Relaxed structures: P-6m2 MoP(10-10) on Pnma Ca3SiO(001)

6 cells of MoP(10-10) on 1 of Ca3SiO(001), with [1-210] along [100]; the film is strained by +2.7% and −1.7% in the plane and +0.1% along its normal. The learned potential PET-MAD placed the film on the substrate, for up to three pairs of terminations. DFT then relaxed up to 6 Å on each side of the interface, with the rest of the substrate held and the rest of the film rigid, and the same atoms of each slab alone.

The interface (42 Ca, 30 Mo, 14 O, 30 P and 14 Si atoms), relaxed in r2SCAN+rVV10:
130
Lattice="6.6321 0 0 0 9.3745 0 0 0 50.4" pbc="T T F"
Ca 1.152 0.004 6.979
Ca 1.152 4.689 6.978
Ca 3.467 7.03 8.048
Ca 3.38 2.344 8.228
O 3.128 4.707 8.175
O 3.129 9.352 8.175
Si 0.096 2.345 8.349
Si 0.126 7.03 8.414
Ca 5.114 4.732 9.634
Ca 5.112 9.329 9.635
Ca 1.83 4.803 10.065
Ca 1.83 9.254 10.066
Ca 6.631 2.343 11.365
O 0.003 0.012 11.538
Si 3.334 2.347 11.519
O 0.004 4.675 11.538
Si 3.387 7.031 11.522
Ca 6.562 7.031 11.669
Ca 4.93 0.155 13.124
Ca 4.93 4.532 13.124
Ca 1.614 0.155 13.212
Ca 1.614 4.532 13.212
Ca 3.313 7.031 14.613
O 3.316 0 14.831
Si 6.616 2.344 14.828
O 3.316 4.687 14.831
Si 0.016 7.031 14.834
Ca 3.319 2.344 15.048
Ca 5.019 4.842 16.45
Ca 5.019 9.219 16.45
Ca 1.702 4.842 16.538
Ca 1.702 9.219 16.538
Ca 0.003 2.344 17.939
O 0 0 18.157
Si 3.3 2.344 18.16
O 0 4.687 18.157
Si 3.333 7.031 18.154
Ca 6.629 7.031 18.374
Ca 4.93 0.155 19.776
Ca 4.93 4.532 19.776
Ca 1.614 0.155 19.864
Ca 1.614 4.532 19.864
Ca 3.313 7.031 21.265
O 3.316 0 21.483
Si 6.616 2.344 21.48
O 3.316 4.687 21.483
Si 0.016 7.031 21.486
Ca 3.319 2.344 21.7
Ca 5.019 4.842 23.102
Ca 5.019 9.219 23.102
Ca 1.702 4.842 23.19
Ca 1.702 9.219 23.19
Si 3.312 7.031 24.649
Si 3.272 2.345 24.74
Ca 6.599 2.344 24.687
O 6.609 4.7 24.755
O 6.609 9.364 24.755
Ca 0.049 7.033 24.881
Ca 4.677 4.716 26.358
Ca 4.676 9.349 26.358
Ca 1.478 0.113 26.721
Ca 1.478 4.581 26.718
Si 6.42 7.035 27.748
Si 6.175 2.347 27.783
O 3.272 4.735 28.134
O 3.272 9.329 28.133
Ca 2.74 7.034 28.728
Ca 3.05 2.355 28.949
Ca 5.352 4.873 29.398
Ca 5.343 9.197 29.399
P 0.593 7.046 31.395
P 3.991 7.046 31.433
P 0.624 0.79 31.451
P 0.625 3.928 31.453
P 3.915 0.836 31.561
P 3.914 3.881 31.562
Mo 2.237 2.358 32.543
Mo 5.619 2.359 32.544
Mo 2.262 5.494 32.507
Mo 2.262 8.598 32.506
Mo 5.616 5.486 32.555
Mo 5.617 8.607 32.555
P 2.277 7.046 34.347
P 2.273 0.787 34.367
P 5.594 0.797 34.386
P 2.273 3.93 34.367
P 5.594 3.921 34.386
P 5.596 7.046 34.381
Mo 0.62 2.359 35.288
Mo 3.931 2.359 35.288
Mo 0.627 5.485 35.286
Mo 3.928 5.484 35.283
Mo 0.627 8.608 35.286
Mo 3.929 8.609 35.283
P 0.619 0.796 37.155
P 3.935 0.796 37.155
P 0.619 3.921 37.155
P 3.935 3.921 37.155
P 0.619 7.046 37.155
P 3.935 7.046 37.155
Mo 2.276 2.361 38.078
Mo 5.592 2.361 38.078
Mo 2.276 5.485 38.078
Mo 5.592 5.485 38.078
Mo 2.276 8.61 38.078
Mo 5.592 8.61 38.078
P 2.275 0.799 39.954
P 5.591 0.799 39.954
P 2.275 3.924 39.954
P 5.591 3.924 39.954
P 2.275 7.049 39.954
P 5.591 7.049 39.954
Mo 0.616 2.363 40.871
Mo 3.932 2.363 40.871
Mo 0.616 5.488 40.871
Mo 3.932 5.488 40.871
Mo 0.616 8.613 40.871
Mo 3.932 8.613 40.871
P 0.613 0.801 42.785
P 3.929 0.801 42.785
P 0.613 3.926 42.785
P 3.929 3.926 42.785
P 0.613 7.051 42.785
P 3.929 7.051 42.785
Mo 2.269 2.365 43.464
Mo 5.585 2.365 43.464
Mo 2.269 5.49 43.464
Mo 5.585 5.49 43.464
Mo 2.269 8.615 43.464
Mo 5.585 8.615 43.464

The strained slab of P-6m2 MoP(10-10) alone (30 Mo and 30 P atoms), relaxed in r2SCAN+rVV10:
60
Lattice="6.6321 0 0 0 9.3745 0 0 0 25.6" pbc="T T F"
P 0.608 0.805 6.858
P 3.924 0.788 6.867
P 0.608 3.935 6.867
P 3.924 3.919 6.858
P 0.608 7.043 6.864
P 3.924 7.056 6.864
Mo 2.266 2.362 7.875
Mo 5.582 2.362 7.875
Mo 2.27 5.487 7.875
Mo 5.578 5.487 7.875
Mo 2.262 8.612 7.876
Mo 5.586 8.612 7.876
P 2.266 0.8 9.711
P 5.582 0.8 9.711
P 2.266 3.924 9.711
P 5.582 3.924 9.711
P 2.266 7.049 9.712
P 5.582 7.049 9.712
Mo 0.608 2.362 10.622
Mo 3.924 2.362 10.622
Mo 0.608 5.487 10.622
Mo 3.924 5.487 10.623
Mo 0.608 8.611 10.623
Mo 3.924 8.612 10.622
P 0.609 0.799 12.492
P 3.925 0.799 12.492
P 0.609 3.924 12.492
P 3.925 3.924 12.492
P 0.609 7.049 12.492
P 3.925 7.049 12.492
Mo 2.266 2.364 13.415
Mo 5.582 2.364 13.415
Mo 2.266 5.488 13.415
Mo 5.582 5.488 13.415
Mo 2.266 8.613 13.415
Mo 5.582 8.613 13.415
P 2.265 0.802 15.291
P 5.581 0.802 15.291
P 2.265 3.927 15.291
P 5.581 3.927 15.291
P 2.265 7.051 15.291
P 5.581 7.051 15.291
Mo 0.606 2.366 16.208
Mo 3.922 2.366 16.208
Mo 0.606 5.491 16.208
Mo 3.922 5.491 16.208
Mo 0.606 8.616 16.208
Mo 3.922 8.616 16.208
P 0.603 0.804 18.122
P 3.919 0.804 18.122
P 0.603 3.929 18.122
P 3.919 3.929 18.122
P 0.603 7.054 18.122
P 3.919 7.054 18.122
Mo 2.259 2.368 18.801
Mo 5.575 2.368 18.801
Mo 2.259 5.493 18.801
Mo 5.575 5.493 18.801
Mo 2.259 8.618 18.801
Mo 5.575 8.618 18.801

The interface (42 Ca, 30 Mo, 14 O, 30 P and 14 Si atoms), relaxed in r2SCAN+rVV10:
130
Lattice="6.6321 0 0 0 9.3745 0 0 0 50.4" pbc="T T F"
Ca 5.509 0.002 6.964
Ca 5.507 4.69 6.962
Ca 3.151 7.032 8.01
Ca 3.257 2.344 8.202
O 3.513 4.712 8.153
O 3.512 9.352 8.155
Si 6.549 2.344 8.346
Si 6.537 7.031 8.404
Ca 1.56 4.731 9.676
Ca 1.562 9.33 9.678
Ca 4.836 4.816 10.018
Ca 4.836 9.242 10.018
Ca 0.013 2.344 11.361
O 6.618 0.011 11.54
Si 3.271 2.345 11.514
O 6.618 4.675 11.541
Si 3.259 7.034 11.523
Ca 0.081 7.031 11.671
Ca 4.93 0.155 13.124
Ca 4.93 4.532 13.124
Ca 1.614 0.155 13.212
Ca 1.614 4.532 13.212
Ca 3.313 7.031 14.613
O 3.316 0 14.831
Si 6.616 2.344 14.828
O 3.316 4.687 14.831
Si 0.016 7.031 14.834
Ca 3.319 2.344 15.049
Ca 1.702 4.842 16.538
Ca 5.019 4.842 16.45
Ca 1.702 9.219 16.538
Ca 5.019 9.219 16.45
Ca 0.003 2.344 17.939
O 0 0 18.157
Si 3.3 2.344 18.16
O 0 4.687 18.157
Si 3.333 7.031 18.154
Ca 6.629 7.031 18.375
Ca 4.93 0.155 19.776
Ca 4.93 4.532 19.776
Ca 1.614 0.155 19.864
Ca 1.614 4.532 19.864
Ca 3.313 7.031 21.265
O 3.316 0 21.483
Si 6.616 2.344 21.48
O 3.316 4.687 21.483
Si 0.016 7.031 21.486
Ca 3.319 2.344 21.701
Ca 5.019 4.842 23.102
Ca 5.019 9.219 23.102
Ca 1.702 4.842 23.19
Ca 1.702 9.219 23.19
Si 3.374 7.03 24.637
Ca 0.043 2.344 24.698
Si 3.36 2.345 24.763
O 0.047 4.7 24.757
O 0.047 9.362 24.757
Ca 6.574 7.031 24.876
Ca 1.967 4.749 26.394
Ca 1.967 9.313 26.394
Ca 5.158 0.101 26.706
Ca 5.158 4.586 26.706
Si 0.217 7.031 27.745
Si 0.514 2.343 27.772
O 3.382 4.744 28.154
O 3.382 9.318 28.154
Ca 3.953 7.03 28.794
Ca 3.563 2.344 28.958
Ca 1.295 4.888 29.422
Ca 1.297 9.172 29.423
P 6.038 7.035 31.428
P 6.011 0.776 31.475
P 6.011 3.919 31.475
P 2.64 7.034 31.46
P 2.717 0.824 31.585
P 2.717 3.87 31.585
Mo 4.37 5.482 32.532
Mo 4.37 8.586 32.532
Mo 1.014 2.347 32.568
Mo 4.396 2.347 32.564
Mo 1.017 5.474 32.581
Mo 1.017 8.595 32.581
P 1.037 0.785 34.412
P 4.359 0.777 34.391
P 1.037 3.909 34.411
P 4.359 3.918 34.391
P 1.036 7.034 34.409
P 4.354 7.034 34.374
Mo 2.701 2.347 35.311
Mo 6.012 2.347 35.312
Mo 2.704 5.472 35.309
Mo 6.004 5.473 35.311
Mo 2.704 8.597 35.309
Mo 6.004 8.596 35.311
P 2.697 0.784 37.18
P 6.013 0.784 37.18
P 2.697 3.909 37.18
P 6.013 3.909 37.18
P 2.697 7.034 37.18
P 6.013 7.034 37.18
Mo 1.038 2.349 38.102
Mo 4.354 2.349 38.102
Mo 1.038 5.473 38.102
Mo 4.354 5.473 38.102
Mo 1.038 8.598 38.102
Mo 4.354 8.598 38.102
P 1.038 0.787 39.979
P 4.354 0.787 39.979
P 1.038 3.912 39.979
P 4.354 3.912 39.979
P 1.038 7.037 39.979
P 4.354 7.037 39.979
Mo 2.695 2.351 40.896
Mo 6.011 2.351 40.896
Mo 2.695 5.476 40.896
Mo 6.011 5.476 40.896
Mo 2.695 8.601 40.896
Mo 6.011 8.601 40.896
P 2.691 0.789 42.809
P 6.007 0.789 42.809
P 2.691 3.914 42.809
P 6.007 3.914 42.809
P 2.691 7.039 42.809
P 6.007 7.039 42.809
Mo 1.032 2.353 43.489
Mo 4.348 2.353 43.489
Mo 1.032 5.478 43.489
Mo 4.348 5.478 43.489
Mo 1.032 8.603 43.489
Mo 4.348 8.603 43.489

The interface (42 Ca, 30 Mo, 14 O, 30 P and 14 Si atoms), relaxed in r2SCAN+rVV10:
130
Lattice="6.6321 0 0 0 9.3745 0 0 0 50.4" pbc="T T F"
Ca 5.651 0.018 6.931
Ca 1.009 4.676 6.944
Ca 3.315 7.035 8.009
O 3.01 4.701 8.109
O 3.633 9.357 8.1
Ca 3.313 2.338 8.166
Si 0.01 2.345 8.33
Si 0.014 7.04 8.371
Ca 5.03 4.746 9.627
Ca 1.641 9.314 9.681
Ca 1.762 4.786 10.012
Ca 4.912 9.264 9.971
Ca 0.006 2.345 11.337
O 0.01 0.011 11.516
Si 3.304 2.343 11.477
O 6.614 4.675 11.512
Si 3.326 7.037 11.482
Ca 0.006 7.029 11.65
Ca 4.93 0.155 13.094
Ca 4.93 4.532 13.094
Ca 1.614 0.155 13.182
Ca 1.614 4.532 13.182
Ca 3.313 7.031 14.584
O 3.316 0 14.801
Si 6.616 2.344 14.798
O 3.316 4.687 14.801
Si 0.016 7.031 14.804
Ca 3.319 2.344 15.019
Ca 5.019 4.842 16.42
Ca 5.019 9.219 16.42
Ca 1.702 4.842 16.508
Ca 1.702 9.219 16.508
Ca 0.003 2.344 17.91
O 0 0 18.127
Si 3.3 2.344 18.13
O 0 4.687 18.127
Si 3.333 7.031 18.124
Ca 6.629 7.031 18.345
Ca 4.93 0.155 19.746
Ca 4.93 4.532 19.746
Ca 1.614 0.155 19.834
Ca 1.614 4.532 19.834
Ca 3.313 7.031 21.236
O 3.316 0 21.453
Si 6.616 2.344 21.45
O 3.316 4.687 21.453
Si 0.016 7.031 21.456
Ca 3.319 2.344 21.671
Ca 5.019 4.842 23.072
Ca 5.019 9.219 23.072
Ca 1.702 4.842 23.16
Ca 1.702 9.219 23.16
Ca 6.625 2.345 24.61
Si 3.315 2.34 24.661
O 0.01 4.696 24.716
Si 3.334 7.034 24.717
O 0.001 9.367 24.713
Ca 6.63 7.031 24.906
Ca 1.708 0.162 26.345
Ca 4.881 4.546 26.312
Ca 4.933 0.087 26.64
Ca 1.659 4.588 26.688
Si 6.599 2.34 27.825
Si 6.617 7.034 27.806
O 3.087 0.013 28.066
O 3.521 4.681 28.062
Ca 3.306 7.038 28.294
Ca 3.326 2.33 28.8
Ca 5.463 4.84 29.413
Ca 1.128 9.227 29.422
P 3.289 7.039 31.426
P 3.252 0.766 31.522
P 3.33 3.934 31.519
P 6.606 7.038 31.489
P 6.577 0.829 31.675
P 0.003 3.874 31.677
Mo 1.674 2.334 32.617
Mo 4.906 2.368 32.618
Mo 1.644 5.471 32.574
Mo 4.963 5.495 32.607
Mo 1.615 8.58 32.608
Mo 4.938 8.604 32.575
P 1.634 0.777 34.449
P 4.94 0.782 34.435
P 1.641 3.92 34.435
P 4.946 3.925 34.448
P 1.634 7.035 34.427
P 4.946 7.041 34.426
Mo 6.606 2.351 35.347
Mo 3.284 5.477 35.349
Mo 6.612 5.476 35.348
Mo 3.296 8.599 35.349
Mo 6.6 8.6 35.348
Mo 3.29 2.351 35.351
P 3.291 0.788 37.219
P 6.607 0.788 37.219
P 3.291 3.913 37.219
P 6.607 3.913 37.219
P 3.291 7.038 37.219
P 6.607 7.038 37.219
Mo 1.632 2.352 38.141
Mo 4.948 2.352 38.141
Mo 1.632 5.477 38.141
Mo 4.948 5.477 38.141
Mo 1.632 8.602 38.141
Mo 4.948 8.602 38.141
P 1.631 0.791 40.018
P 4.947 0.791 40.018
P 1.631 3.916 40.018
P 4.947 3.916 40.018
P 1.631 7.04 40.018
P 4.947 7.04 40.018
Mo 3.288 2.355 40.935
Mo 6.604 2.355 40.935
Mo 3.288 5.48 40.935
Mo 6.604 5.48 40.935
Mo 3.288 8.604 40.935
Mo 6.604 8.604 40.935
P 3.285 0.793 42.848
P 6.601 0.793 42.848
P 3.285 3.918 42.848
P 6.601 3.918 42.848
P 3.285 7.043 42.848
P 6.601 7.043 42.848
Mo 1.625 2.357 43.528
Mo 4.941 2.357 43.528
Mo 1.625 5.482 43.528
Mo 4.941 5.482 43.528
Mo 1.625 8.607 43.528
Mo 4.941 8.607 43.528
